Relaxed structures: Sr2CuZn2Sb3

In Sr2CuZn2Sb3, one Cu atom in 6 was replaced by Mg or Hg. All runs used one cell of 48 atoms, in which the atoms and the lattice relaxed.

Sr2CuZn2Sb3 (P63/mmc), relaxed in PBEsol (our DFT code):
{"group": "P6_3/mmc", "cell": {"a": 4.481, "c": 23.821}, "sites": [["Cu", "2c", "1/3", "2/3", 0.25], ["Sb", "2d", "1/3", "2/3", 0.75], ["Sb", "4f", "1/3", "2/3", 0.0729], ["Sr", "4e", 0, 0, 0.1582], ["Zn", "4f", "1/3", "2/3", 0.543]]}

Sr2CuZn2Sb3 (P63/mmc), relaxed in optPBE-vdW (VASP):
{"group": "P6_3/mmc", "cell": {"a": 4.587, "c": 24.275}, "sites": [["Cu", "2c", "1/3", "2/3", 0.25], ["Sb", "2d", "1/3", "2/3", 0.75], ["Sb", "4f", "1/3", "2/3", 0.0736], ["Sr", "4e", 0, 0, 0.1586], ["Zn", "4f", "1/3", "2/3", 0.5434]]}

Sr2CuZn2Sb3 (P63/mmc), relaxed in r2SCAN+D3(BJ)-ATM+SOC (our DFT code):
{"group": "P6_3/mmc", "cell": {"a": 4.501, "c": 24.024}, "sites": [["Cu", "2c", "1/3", "2/3", 0.25], ["Sb", "2d", "1/3", "2/3", 0.75], ["Sb", "4f", "1/3", "2/3", 0.0725], ["Sr", "4e", 0, 0, 0.1581], ["Zn", "4f", "1/3", "2/3", 0.5428]]}

Sr2CuZn2Sb3 (P63/mmc), relaxed in HSE06 (our DFT code):
{"group": "P6_3/mmc", "cell": {"a": 4.521, "c": 24.397}, "sites": [["Cu", "2c", "1/3", "2/3", 0.25], ["Sb", "2d", "1/3", "2/3", 0.75], ["Sb", "4f", "1/3", "2/3", 0.0734], ["Sr", "4e", 0, 0, 0.1598], ["Zn", "4f", "1/3", "2/3", 0.5424]]}

Mg substituting for Cu in Sr2CuZn2Sb3 (P63/mmc), 1 in 6, relaxed in r2SCAN (our DFT code):
{"group": "P-62m", "cell": {"a": 7.869, "c": 24.291}, "sites": [["Cu", "2d", "1/3", "2/3", 0.5], ["Cu", "3f", 0, 0.6667, 0], ["Mg", "1b", 0, 0, 0.5], ["Sb", "1a", 0, 0, 0], ["Sb", "2c", "1/3", "2/3", 0], ["Sb", "2e", 0, 0, 0.3235], ["Sb", "3g", 0, 0.6549, 0.5], ["Sb", "4h", "1/3", "2/3", 0.3196], ["Sb", "6i", 0, 0.6678, 0.1771], ["Sr", "6i", 0, 0.3336, 0.0906], ["Sr", "6i", 0, 0.342, 0.404], ["Zn", "2e", 0, 0, 0.2058], ["Zn", "4h", "1/3", "2/3", 0.2044], ["Zn", "6i", 0, 0.6691, 0.291]]}

Mg substituting for Cu in Sr2CuZn2Sb3 (P63/mmc), 1 in 6, relaxed in PBEsol (our DFT code):
{"group": "P-62m", "cell": {"a": 7.82, "c": 23.752}, "sites": [["Cu", "2d", "1/3", "2/3", 0.5], ["Cu", "3f", 0, 0.6669, 0], ["Mg", "1b", 0, 0, 0.5], ["Sb", "1a", 0, 0, 0], ["Sb", "2c", "1/3", "2/3", 0], ["Sb", "2e", 0, 0, 0.3253], ["Sb", "3g", 0, 0.6542, 0.5], ["Sb", "4h", "1/3", "2/3", 0.3201], ["Sb", "6i", 0, 0.6683, 0.1768], ["Sr", "6i", 0, 0.3339, 0.0907], ["Sr", "6i", 0, 0.3424, 0.4044], ["Zn", "2e", 0, 0, 0.2057], ["Zn", "4h", "1/3", "2/3", 0.2036], ["Zn", "6i", 0, 0.6697, 0.2923]]}

Mg substituting for Cu in Sr2CuZn2Sb3 (P63/mmc), 1 in 6, relaxed in optPBE-vdW (VASP):
{"group": "P-62m", "cell": {"a": 8.016, "c": 24.113}, "sites": [["Cu", "2d", "1/3", "2/3", 0.5], ["Cu", "3f", 0, 0.667, 0], ["Mg", "1b", 0, 0, 0.5], ["Sb", "1a", 0, 0, 0], ["Sb", "2c", "1/3", "2/3", 0], ["Sb", "2e", 0, 0, 0.3268], ["Sb", "3g", 0, 0.6577, 0.5], ["Sb", "4h", "1/3", "2/3", 0.321], ["Sb", "6i", 0, 0.6687, 0.1765], ["Sr", "6i", 0, 0.334, 0.0906], ["Sr", "6i", 0, 0.3438, 0.4048], ["Zn", "2e", 0, 0, 0.2048], ["Zn", "4h", "1/3", "2/3", 0.2035], ["Zn", "6i", 0, 0.6705, 0.2931]]}

Mg substituting for Cu in Sr2CuZn2Sb3 (P63/mmc), 1 in 6, relaxed in r2SCAN+D3(BJ)-ATM+SOC (our DFT code):
{"group": "P-62m", "cell": {"a": 7.834, "c": 24.089}, "sites": [["Cu", "2d", "1/3", "2/3", 0.5], ["Cu", "3f", 0, 0.6667, 0], ["Mg", "1b", 0, 0, 0.5], ["Sb", "1a", 0, 0, 0], ["Sb", "2c", "1/3", "2/3", 0], ["Sb", "2e", 0, 0, 0.3239], ["Sb", "3g", 0, 0.6551, 0.5], ["Sb", "4h", "1/3", "2/3", 0.3198], ["Sb", "6i", 0, 0.6678, 0.1768], ["Sr", "6i", 0, 0.3336, 0.0906], ["Sr", "6i", 0, 0.3418, 0.4041], ["Zn", "2e", 0, 0, 0.2058], ["Zn", "4h", "1/3", "2/3", 0.2043], ["Zn", "6i", 0, 0.6691, 0.2912]]}

Mg substituting for Cu in Sr2CuZn2Sb3 (P63/mmc), 1 in 6, relaxed in HSE06 (our DFT code):
{"group": "P-62m", "cell": {"a": 7.922, "c": 24.15}, "sites": [["Cu", "2d", "1/3", "2/3", 0.5], ["Cu", "3f", 0, 0.6668, 0], ["Mg", "1b", 0, 0, 0.5], ["Sb", "1a", 0, 0, 0], ["Sb", "2c", "1/3", "2/3", 0], ["Sb", "2e", 0, 0, 0.3248], ["Sb", "3g", 0, 0.6568, 0.5], ["Sb", "4h", "1/3", "2/3", 0.3208], ["Sb", "6i", 0, 0.6678, 0.1769], ["Sr", "6i", 0, 0.3336, 0.0906], ["Sr", "6i", 0, 0.342, 0.4045], ["Zn", "2e", 0, 0, 0.2061], ["Zn", "4h", "1/3", "2/3", 0.2047], ["Zn", "6i", 0, 0.669, 0.2918]]}

Hg substituting for Cu in Sr2CuZn2Sb3 (P63/mmc), 1 in 6, relaxed in r2SCAN (our DFT code):
{"group": "P-62m", "cell": {"a": 7.888, "c": 24.175}, "sites": [["Cu", "2d", "1/3", "2/3", 0.5], ["Cu", "3f", 0, 0.6667, 0], ["Hg", "1b", 0, 0, 0.5], ["Sb", "1a", 0, 0, 0], ["Sb", "2c", "1/3", "2/3", 0], ["Sb", "2e", 0, 0, 0.3215], ["Sb", "3g", 0, 0.6443, 0.5], ["Sb", "4h", "1/3", "2/3", 0.3211], ["Sb", "6i", 0, 0.6668, 0.1773], ["Sr", "6i", 0, 0.3332, 0.405], ["Sr", "6i", 0, 0.3335, 0.091], ["Zn", "2e", 0, 0, 0.2052], ["Zn", "4h", "1/3", "2/3", 0.2056], ["Zn", "6i", 0, 0.6662, 0.2919]]}

Hg substituting for Cu in Sr2CuZn2Sb3 (P63/mmc), 1 in 6, relaxed in PBEsol (our DFT code):
{"group": "P-62m", "cell": {"a": 7.822, "c": 23.747}, "sites": [["Cu", "2d", "1/3", "2/3", 0.5], ["Cu", "3f", 0, 0.6667, 0], ["Hg", "1b", 0, 0, 0.5], ["Sb", "1a", 0, 0, 0], ["Sb", "2c", "1/3", "2/3", 0], ["Sb", "2e", 0, 0, 0.322], ["Sb", "3g", 0, 0.645, 0.5], ["Sb", "4h", "1/3", "2/3", 0.3217], ["Sb", "6i", 0, 0.6668, 0.1766], ["Sr", "6i", 0, 0.3335, 0.0908], ["Sr", "6i", 0, 0.3335, 0.4051], ["Zn", "2e", 0, 0, 0.2045], ["Zn", "4h", "1/3", "2/3", 0.2049], ["Zn", "6i", 0, 0.6661, 0.2925]]}

Hg substituting for Cu in Sr2CuZn2Sb3 (P63/mmc), 1 in 6, relaxed in optPBE-vdW (VASP):
{"group": "P-62m", "cell": {"a": 8.022, "c": 24.17}, "sites": [["Cu", "2d", "1/3", "2/3", 0.5], ["Cu", "3f", 0, 0.6668, 0], ["Hg", "1b", 0, 0, 0.5], ["Sb", "1a", 0, 0, 0], ["Sb", "2c", "1/3", "2/3", 0], ["Sb", "2e", 0, 0, 0.3231], ["Sb", "3g", 0, 0.6439, 0.5], ["Sb", "4h", "1/3", "2/3", 0.3225], ["Sb", "6i", 0, 0.6669, 0.176], ["Sr", "6i", 0, 0.3336, 0.0905], ["Sr", "6i", 0, 0.3336, 0.4059], ["Zn", "2e", 0, 0, 0.2041], ["Zn", "4h", "1/3", "2/3", 0.2048], ["Zn", "6i", 0, 0.6665, 0.2929]]}

Hg substituting for Cu in Sr2CuZn2Sb3 (P63/mmc), 1 in 6, relaxed in r2SCAN+D3(BJ)-ATM+SOC (our DFT code):
{"group": "P-62m", "cell": {"a": 7.851, "c": 23.979}, "sites": [["Cu", "2d", "1/3", "2/3", 0.5], ["Cu", "3f", 0, 0.6667, 0], ["Hg", "1b", 0, 0, 0.5], ["Sb", "1a", 0, 0, 0], ["Sb", "2c", "1/3", "2/3", 0], ["Sb", "2e", 0, 0, 0.3215], ["Sb", "3g", 0, 0.6452, 0.5], ["Sb", "4h", "1/3", "2/3", 0.3215], ["Sb", "6i", 0, "2/3", 0.1771], ["Sr", "6i", 0, 0.3326, 0.4051], ["Sr", "6i", 0, 0.3334, 0.091], ["Zn", "2e", 0, 0, 0.205], ["Zn", "4h", "1/3", "2/3", 0.2055], ["Zn", "6i", 0, 0.666, 0.292]]}

Hg substituting for Cu in Sr2CuZn2Sb3 (P63/mmc), 1 in 6, relaxed in HSE06 (our DFT code):
{"group": "P-62m", "cell": {"a": 7.917, "c": 24.215}, "sites": [["Cu", "2d", "1/3", "2/3", 0.5], ["Cu", "3f", 0, 0.6667, 0], ["Hg", "1b", 0, 0, 0.5], ["Sb", "1a", 0, 0, 0], ["Sb", "2c", "1/3", "2/3", 0], ["Sb", "2e", 0, 0, 0.3223], ["Sb", "3g", 0, 0.6493, 0.5], ["Sb", "4h", "1/3", "2/3", 0.3213], ["Sb", "6i", 0, 0.667, 0.1765], ["Sr", "6i", 0, 0.3334, 0.0905], ["Sr", "6i", 0, 0.3352, 0.4045], ["Zn", "2e", 0, 0, 0.2053], ["Zn", "4h", "1/3", "2/3", 0.2053], ["Zn", "6i", 0, 0.6671, 0.2913]]}
